Relaxed surfaces of Y2Ni2I (P63/mmc)

Miller indices refer to the conventional cell with roughly a = 4.0 Å, c = 16.6 Å. A slab's termination, or an adsorbate's site, needn't be the most stable one. Unless it was free, the lattice is the bulk crystal's, which may come from another functional.

A (0001) slab (2 I, 4 Ni and 4 Y atoms, net moment 0.7 μB), relaxed in r2SCAN with the first 4 atoms held:
10
Lattice="3.9927 0 0 -1.9964 3.4578 0 0 0 29.6154" pbc="T T F"
I 1.996 1.153 13.578
Y 0 0 16.037
Ni 0 2.305 17.731
Ni 1.996 1.153 17.812
Y 0 0 7.757
Ni 1.996 1.153 9.375
Ni 0 2.305 9.401
Y 0 0 11.16
Y 0 0 19.634
I 0 2.305 21.774

A (11-22) slab (12 I, 24 Ni and 24 Y atoms, net moment 2.2 μB), relaxed in r2SCAN:
60
Lattice="6.9156 0 0 0 17.2429 0 0 0 27.756" pbc="T T F"
Y 0.008 14.65 7.913
Ni 2.288 16.194 8.072
Ni 4.598 16.255 8.11
Y 0.064 0.642 8.638
I 2.095 3.225 8.705
I 1.132 11.788 8.757
Y 3.394 14.182 9.644
Y 0.102 5.621 9.788
Ni 4.681 7.243 9.979
Ni 2.369 7.34 10.015
Ni 5.694 15.832 10.043
Ni 1.182 15.909 10.078
Y 3.439 0.295 10.335
Y 0.035 8.936 10.458
I 5.682 2.745 10.829
I 4.63 11.341 10.864
Y 3.478 5.159 11.454
Y 6.883 13.695 11.571
Ni 1.218 6.797 11.922
Ni 5.766 6.863 11.944
Ni 2.313 15.347 12.002
Ni 4.572 15.428 12.007
Y 3.495 8.514 12.235
Y 0.002 17.057 12.371
I 2.262 2.245 12.866
I 1.167 10.876 12.885
Y 0.018 4.647 13.462
Y 3.476 13.214 13.506
Ni 4.6 6.3 13.822
Ni 2.332 6.368 13.866
Ni 1.142 14.942 13.934
Ni 5.79 14.874 13.89
Y 0.018 8.027 14.25
Y 3.475 16.594 14.294
I 5.72 1.754 14.89
I 4.625 10.366 14.871
Y 3.46 4.185 15.385
Y 0.037 12.727 15.521
Ni 1.115 5.814 15.749
Ni 5.771 5.895 15.754
Ni 2.308 14.378 15.812
Ni 4.676 14.445 15.834
Y 3.425 7.546 16.185
Y 0.021 16.082 16.302
I 2.224 1.254 16.927
I 1.173 9.9 16.892
Y 3.493 12.306 17.298
Y 6.897 3.703 17.421
Ni 4.64 5.333 17.678
Ni 2.236 5.41 17.713
Ni 5.827 13.901 17.741
Ni 1.223 13.998 17.777
Y 3.56 15.62 17.968
Y 6.852 7.06 18.112
I 4.59 9.454 18.999
I 5.553 0.774 19.051
Y 3.522 3.357 19.118
Ni 1.14 4.987 19.646
Ni 5.746 5.047 19.685
Y 3.466 6.592 19.843

A (10-12) slab (8 I, 16 Ni and 16 Y atoms, net moment 1.6 μB), relaxed in r2SCAN:
40
Lattice="3.9927 0 0 0 18.1439 0 0 0 27.0215" pbc="T T F"
I 0 10.667 7.531
Y 0 16.757 7.774
Y 1.996 8.067 8.099
Ni 1.996 15.14 8.267
Ni 0 6.359 8.478
I 1.996 1.017 9.222
Ni 0 14.592 9.26
Ni 1.996 5.646 9.363
Y 1.996 12.521 9.518
Y 0 3.672 9.682
Y 1.996 15.667 10.937
I 1.996 9.452 10.973
Y 0 6.772 11.143
Ni 0 13.602 11.331
Ni 1.996 4.768 11.467
Ni 1.996 13.289 12.432
Ni 0 4.225 12.453
Y 1.996 2.235 12.74
I 0 17.682 12.731
Y 0 11.282 12.871
Y 0 14.462 14.151
Y 1.996 5.366 14.281
I 0 8.062 14.29
Ni 0 3.375 14.569
Ni 1.996 12.455 14.59
Ni 1.996 2.832 15.554
Ni 0 12.142 15.69
Y 0 0.828 15.878
I 1.996 16.292 16.049
Y 1.996 10.077 16.084
Y 0 3.928 17.34
Y 1.996 13.223 17.503
Ni 1.996 1.954 17.659
I 1.996 6.583 17.8
Ni 0 11.152 17.762
Ni 0 1.241 18.543
Ni 1.996 10.604 18.755
Y 1.996 17.677 18.922
Y 0 8.987 19.248
I 0 15.077 19.49

A (10-13) slab (8 I, 16 Ni and 16 Y atoms, net moment 1.1 μB), relaxed in r2SCAN:
40
Lattice="3.9927 0 0 1.9964 19.7226 0 0 0 26.0405" pbc="T T F"
Ni 3.993 13.018 7.679
Y 1.996 11.017 7.804
I 1.997 7.626 8.087
Y 3.993 4.855 8.297
Ni 1.996 3.115 8.414
I 1.996 17.422 8.691
Y 1.996 0.227 9.243
Ni 3.993 2.302 9.213
Y 1.996 13.929 9.452
Ni 3.993 11.803 9.553
Y 3.993 9.161 10.589
Ni 1.996 11.238 10.595
Y 1.996 3.164 11.106
Ni 3.993 1.134 11.164
I 3.993 5.907 11.328
I 3.993 15.426 11.703
Ni 1.996 0.434 12.044
Y 1.996 18.128 12.011
Y 3.993 12.091 12.418
Ni 1.996 9.951 12.511
Ni 3.993 9.489 13.529
Y 1.996 7.348 13.623
Y 3.993 1.312 14.029
Ni 3.993 19.005 13.996
I 1.996 4.014 14.338
I 1.996 13.533 14.712
Y 3.993 16.276 14.934
Ni 1.996 18.306 14.876
Ni 3.993 8.202 15.446
Y 1.996 10.278 15.451
Ni 1.996 7.636 16.488
Y 3.993 5.511 16.588
Ni 1.996 17.138 16.828
Y 3.993 19.212 16.798
I 3.993 2.018 17.35
Ni 3.993 16.324 17.626
Y 1.996 14.585 17.744
I 3.992 11.814 17.953
Y 3.993 8.423 18.236
Ni 1.996 6.421 18.361

A (0001) slab (4 I, 8 Ni and 8 Y atoms, net moment 1.5 μB), relaxed in r2SCAN:
20
Lattice="3.9927 0 0 0 6.9156 0 0 0 32.0742" pbc="T T F"
I 1.996 1.205 7.804
Y 0 0.051 10.092
Y 1.996 3.381 10.164
Ni 0 2.291 11.847
Ni 0 4.623 11.79
Ni 1.996 5.768 11.779
Ni 1.996 1.126 11.942
Y 1.996 3.477 13.585
Y 0 6.9 13.599
I 0 2.299 16.042
I 1.996 5.757 16.032
Y 0 0.019 18.489
Y 1.996 3.442 18.475
Ni 0 4.584 20.132
Ni 1.996 5.748 20.227
Ni 1.996 1.165 20.284
Ni 0 2.311 20.295
Y 0 6.839 21.91
Y 1.996 3.509 21.982
I 0 4.663 24.27

A (11-23) slab (12 I, 24 Ni and 24 Y atoms, net moment 2.4 μB), relaxed in r2SCAN with the first 23 atoms held:
60
Lattice="6.9156 0 0 3.4578 17.8113 0 0 0 26.8073" pbc="T T F"
Y 6.916 12.821 11.41
I 2.305 1.264 11.524
Y 3.458 7.519 11.637
Ni 9.221 14.417 11.98
Ni 4.61 14.493 12.007
Y 6.916 3.58 12.35
I 8.068 9.834 12.464
Y 6.916 16.089 12.577
Ni 4.61 5.175 12.92
Ni 2.305 5.252 12.947
Y 3.458 12.15 13.29
I 5.763 0.593 13.404
Y 6.916 6.847 13.517
Ni 5.763 13.745 13.86
Ni 8.068 13.822 13.887
Y 3.458 2.909 14.23
I 4.61 9.163 14.344
Y 3.458 15.417 14.457
Ni 1.153 4.504 14.8
Ni 5.763 4.581 14.827
Y 6.916 11.479 15.17
I 5.763 17.733 15.284
Y 3.458 6.176 15.397
Y 6.927 14.138 7.845
Ni 4.593 15.722 8.233
Ni 9.196 15.668 8.194
I 8.034 11.203 8.435
Y 6.897 5.022 8.803
Y 6.938 17.263 8.951
Ni 4.638 6.543 9.187
Ni 2.317 6.566 9.223
I 5.641 1.99 9.264
Y 3.403 13.487 9.526
Y 6.918 8.191 9.856
Ni 5.705 15.073 10.095
Ni 8.094 15.172 10.143
Y 3.487 4.318 10.48
I 4.609 10.528 10.491
Y 3.456 16.737 10.627
Ni 1.182 5.892 11.061
Ni 5.741 5.969 11.105
Ni 9.216 13.062 15.714
Ni 4.671 13.146 15.764
Y 6.872 2.181 16.177
I 8.084 8.46 16.335
Y 6.962 14.726 16.431
Ni 4.608 3.742 16.629
Ni 2.23 3.839 16.701
Y 3.47 10.86 16.942
I 9.228 17.03 17.24
Y 6.846 5.445 17.25
Ni 5.843 12.36 17.561
Ni 8.148 12.471 17.617
Y 3.363 1.51 17.937
Y 3.589 14.103 18.01
I 4.589 7.685 18.367
Ni 1.077 3.186 18.532
Ni 5.679 3.178 18.564
Y 3.458 4.74 18.903
I 5.806 16.269 19.114

A (11-22) slab (12 I, 24 Ni and 24 Y atoms, net moment 2.5 μB), relaxed in r2SCAN:
60
Lattice="6.9156 0 0 0 17.2429 0 0 0 26.9527" pbc="T T F"
I 1.111 11.799 7.584
Y 6.907 5.738 8.448
Y 3.325 14.055 8.422
Ni 4.695 7.322 8.647
Ni 5.724 15.709 8.603
Ni 1.116 15.845 8.627
Ni 2.374 7.306 8.682
I 5.566 2.782 9.038
Y 3.479 0.09 9.131
Y 0.105 9.016 9.112
I 4.606 11.29 9.574
Y 6.871 13.645 10.079
Y 3.517 5.207 10.167
Ni 1.229 6.84 10.581
Ni 5.769 6.921 10.628
Ni 2.233 15.275 10.554
Ni 4.627 15.359 10.569
Y 3.505 8.533 10.943
Y 6.904 17.012 10.861
I 2.233 2.265 11.273
I 1.164 10.864 11.643
Y 0.01 4.672 12.094
Y 3.454 13.224 12.131
Ni 4.608 6.303 12.509
Ni 2.337 6.367 12.542
Ni 1.126 14.943 12.524
Ni 5.78 14.867 12.5
Y 0.023 8.016 12.916
Y 3.472 16.592 12.857
I 5.729 1.785 13.32
I 4.645 10.372 13.633
Y 3.435 4.142 14.036
Y 6.901 12.808 14.096
Ni 1.121 5.791 14.41
Ni 5.766 5.855 14.443
Ni 2.331 14.458 14.429
Ni 4.593 14.534 14.452
Y 0.004 16.177 14.822
Y 3.448 7.485 14.858
I 2.294 1.293 15.31
I 1.224 9.893 15.68
Y 6.868 3.625 16.009
Y 3.47 12.388 16.092
Ni 4.604 5.237 16.325
Ni 2.229 5.318 16.372
Ni 5.746 14.041 16.383
Ni 1.225 14.125 16.398
Y 6.856 6.951 16.786
Y 3.502 15.755 16.873
I 5.768 0.867 17.378
Y 3.353 3.142 17.841
Y 6.894 12.067 17.822
I 4.807 9.376 17.914
Ni 5.678 4.836 18.305
Ni 1.084 4.852 18.271
Ni 2.342 13.556 18.326
Ni 4.65 13.691 18.35
Y 3.466 6.42 18.505
Y 0.133 15.346 18.53
I 2.347 0.359 19.369

A (11-20) slab (12 I, 24 Ni and 24 Y atoms, net moment 2.1 μB), relaxed in r2SCAN:
60
Lattice="6.9156 0 0 0 16.7742 0 0 0 25.2818" pbc="T T F"
I 2.111 4.194 7.328
I 4.804 12.581 7.328
Ni 4.611 0.076 7.667
Ni 4.611 8.312 7.667
Ni 2.305 8.463 7.667
Ni 2.305 16.699 7.667
Y 0.078 1.671 7.843
Y 0.078 6.716 7.843
Y 6.837 10.058 7.843
Y 6.837 15.103 7.843
I 5.691 4.194 9.52
I 1.225 12.581 9.52
Y 3.451 1.719 9.576
Y 3.451 6.668 9.576
Y 3.465 10.107 9.576
Y 3.465 15.055 9.576
Ni 1.195 0.03 9.669
Ni 1.195 8.357 9.669
Ni 5.72 8.417 9.669
Ni 5.72 16.744 9.669
I 2.265 4.194 11.604
I 4.65 12.581 11.604
Ni 4.589 0.04 11.654
Y 0.011 1.724 11.659
Y 0.011 6.663 11.659
Ni 4.589 8.347 11.654
Ni 2.327 8.427 11.654
Y 6.904 10.111 11.659
Y 6.904 15.05 11.659
Ni 2.327 16.734 11.654
Ni 1.131 0.04 13.628
Y 3.469 1.724 13.623
Y 3.469 6.663 13.623
Ni 1.131 8.347 13.628
Ni 5.784 8.427 13.628
Y 3.446 10.111 13.623
Y 3.446 15.05 13.623
Ni 5.784 16.734 13.628
I 5.723 4.194 13.678
I 1.192 12.581 13.678
Ni 4.653 0.03 15.613
Ni 2.263 8.417 15.613
Ni 4.653 8.357 15.613
Ni 2.263 16.744 15.613
Y 6.908 1.719 15.706
Y 6.908 6.668 15.706
Y 0.007 10.107 15.706
Y 0.007 15.055 15.706
I 2.233 4.194 15.762
I 4.682 12.581 15.762
Y 3.536 1.671 17.439
Y 3.536 6.716 17.439
Y 3.379 10.058 17.439
Y 3.379 15.103 17.439
Ni 1.153 0.076 17.614
Ni 1.153 8.312 17.614
Ni 5.763 8.463 17.614
Ni 5.763 16.699 17.614
I 5.569 4.194 17.954
I 1.347 12.581 17.954

A (11-21) slab (12 I, 24 Ni and 24 Y atoms, net moment 2.4 μB), relaxed in r2SCAN with the first 22 atoms held:
60
Lattice="6.9156 0 0 3.4578 16.8926 0 0 0 26.9037" pbc="T T F"
I 2.305 3.692 11.324
Y 6.916 6.134 11.615
Ni 4.61 7.816 11.815
Ni 2.305 7.897 11.825
Y 6.916 9.579 12.025
I 4.61 12.021 12.315
Y 6.916 14.462 12.606
Ni 9.221 16.144 12.806
Ni 4.61 16.225 12.816
Y 3.458 1.015 13.016
I 5.763 3.456 13.307
Y 3.458 5.898 13.597
Ni 8.068 7.58 13.797
Ni 5.763 7.661 13.807
Y 3.458 9.343 14.007
I 8.068 11.785 14.298
Y 3.458 14.226 14.588
Ni 5.763 15.909 14.789
Ni 8.068 15.989 14.798
Y 6.916 0.779 14.998
I 2.305 3.22 15.289
Y 6.916 5.662 15.58
Y 6.9 6.688 7.831
Ni 4.604 8.235 7.839
Ni 2.286 8.309 7.873
I 4.773 12.518 8.038
Y 6.83 9.969 8.21
Y 6.824 14.966 8.816
Ni 9.197 16.582 8.849
Ni 4.587 16.727 8.864
I 5.65 3.882 8.964
Y 3.481 1.378 9.239
Y 3.48 6.418 9.628
Ni 8.101 8.075 9.839
Ni 5.72 8.155 9.854
Y 3.456 9.816 9.951
I 8.115 12.269 10.196
Y 3.455 14.713 10.545
Ni 5.715 16.362 10.829
Ni 8.101 16.443 10.842
Y 6.912 1.227 10.992
Ni 4.626 7.305 15.762
Ni 2.261 7.389 15.787
Y 6.903 9.062 16.053
I 4.688 11.534 16.428
Y 6.956 14.027 16.653
Ni 9.218 15.712 16.758
Ni 4.69 15.793 16.785
Y 3.51 0.588 17.075
I 5.782 3.016 17.342
Y 3.399 5.389 17.49
Ni 5.691 7.144 17.747
Ni 7.999 7.057 17.718
Y 3.368 8.784 17.776
Y 3.42 13.891 18.385
I 8.287 11.295 18.572
Ni 5.824 15.443 18.736
Y 0.142 0.367 18.76
Ni 8.13 15.596 18.758
I 2.362 2.689 19.349

A (20-23) slab (14 I, 28 Ni and 28 Y atoms, net moment 5.3 μB), relaxed in r2SCAN:
70
Lattice="3.9927 0 0 1.9964 35.1156 0 0 0 26.2876" pbc="T T F"
Y 1.996 0.27 7.872
Ni 1.996 7.583 7.862
I 3.993 20.793 7.995
Ni 1.996 16.43 8.062
Y 1.996 23.354 8.059
I 3.993 29.363 8.095
Ni 1.996 33.822 8.516
Y 3.993 14.536 8.669
Ni 3.993 7.358 8.842
Y 1.996 26.761 8.793
Ni 3.993 24.94 9.126
I 3.993 2.743 9.185
Y 1.996 5.425 9.414
Y 3.993 17.766 9.57
Ni 3.993 33.38 9.558
I 3.993 11.423 9.861
Y 1.996 31.322 9.953
Ni 1.996 15.724 10.178
Y 1.996 8.744 10.273
Ni 1.996 24.433 10.38
Ni 3.993 6.754 11.034
Y 3.993 22.379 11.087
Y 1.996 34.607 11.127
Ni 3.993 15.447 11.319
I 1.996 19.738 11.397
I 1.996 28.402 11.583
Ni 3.993 32.581 11.695
Y 1.996 13.439 11.845
Y 3.993 25.72 11.916
Ni 1.996 6.325 12.049
Ni 1.996 23.752 12.602
Y 3.993 4.298 12.656
I 1.996 1.607 12.842
Ni 1.996 32.366 12.79
Y 1.996 16.734 12.894
I 1.996 10.333 13.445
Y 3.993 30.321 13.394
Ni 3.993 14.689 13.498
Y 3.993 7.642 13.632
Ni 3.993 23.303 13.686
Ni 1.996 5.615 14.239
Y 1.996 21.336 14.371
Y 3.993 33.617 14.443
Ni 1.996 14.474 14.592
I 3.993 18.653 14.705
I 3.993 27.317 14.891
Ni 1.996 31.609 14.969
Y 3.993 12.449 15.161
Y 1.996 24.676 15.201
Ni 3.993 5.185 15.254
Ni 3.993 22.623 15.908
Y 1.996 3.196 16.015
Ni 3.993 31.331 16.109
Y 3.993 15.734 16.335
I 3.993 0.517 16.426
Ni 1.996 13.675 16.73
Y 1.996 29.29 16.717
Y 1.996 6.515 16.874
I 3.993 9.197 17.103
Ni 1.996 22.115 17.161
Ni 3.993 4.581 17.446
Y 3.993 20.294 17.494
Y 1.996 32.519 17.618
Ni 3.993 13.234 17.772
I 1.996 17.692 18.193
Y 3.993 23.701 18.228
Ni 3.993 30.625 18.226
I 1.996 26.262 18.293
Ni 1.996 4.357 18.425
Y 1.996 11.67 18.415
